Relaxed point defects in CaPd3Ge2 (C2/m)

Each is one defect in a periodic cell, named by the atoms that it adds and removes. Nearby atoms may have rearranged, and its site needn't be the most stable one. Unless it was free, the lattice is the bulk crystal's, which may come from another functional.

One Ca vacancy (Ca8Ge18Pd27), relaxed in r2SCAN:
53
Lattice="8.3077 6.0332 0.0003 -16.6153 0 -0.0005 13.6085 0 9.5579" pbc="T T T"
Pd -3.103 2.035 0.331
Pd 5.205 3.999 0.332
Pd -11.395 0 0.358
Ge -13.752 0 1.265
Ge -5.447 2.027 1.252
Ge 2.86 4.006 1.252
Pd -6.89 0 1.926
Pd 1.399 2.005 1.951
Pd -6.909 4.028 1.951
Ge -9.61 0 2.099
Ge -1.316 2.017 2.066
Ge 6.991 4.016 2.066
Ca -3.549 0 2.861
Ca 4.778 2.006 2.869
Ca -3.53 4.027 2.868
Pd -0.353 0 3.12
Pd -8.649 2.018 3.137
Pd -0.341 4.015 3.137
Pd 2.415 0 3.783
Pd -5.922 2.043 3.784
Pd 2.386 3.99 3.784
Ge -7.385 0 4.34
Ge 0.895 1.928 4.408
Ge 9.202 4.105 4.409
Pd -1.541 2.013 4.729
Pd 6.767 4.02 4.729
Pd 6.803 0 4.778
Ge 4.389 0 5.237
Ge -3.958 2.028 5.222
Ge 4.349 4.005 5.223
Pd -5.429 0 5.786
Pd 2.893 1.992 5.801
Pd 11.201 4.041 5.802
Pd -2.688 0 6.403
Pd 5.668 2.049 6.423
Pd 13.976 3.984 6.423
Ca 8.851 2.009 6.697
Ca 0.544 4.024 6.697
Ge 6.611 0 7.445
Ge -1.578 1.929 7.377
Ge 6.73 4.104 7.377
Pd 12.176 2.02 7.634
Pd 3.868 4.013 7.634
Pd 3.902 0 7.653
Ge 10.736 0 8.332
Ge 2.392 1.964 8.295
Ge 10.7 4.069 8.295
Pd 8.38 0 9.22
Pd 0.069 2.005 9.229
Pd 8.377 4.028 9.23
Ca -2.982 0 9.531
Ca 5.317 2.03 9.533
Ca 13.624 4.003 9.534
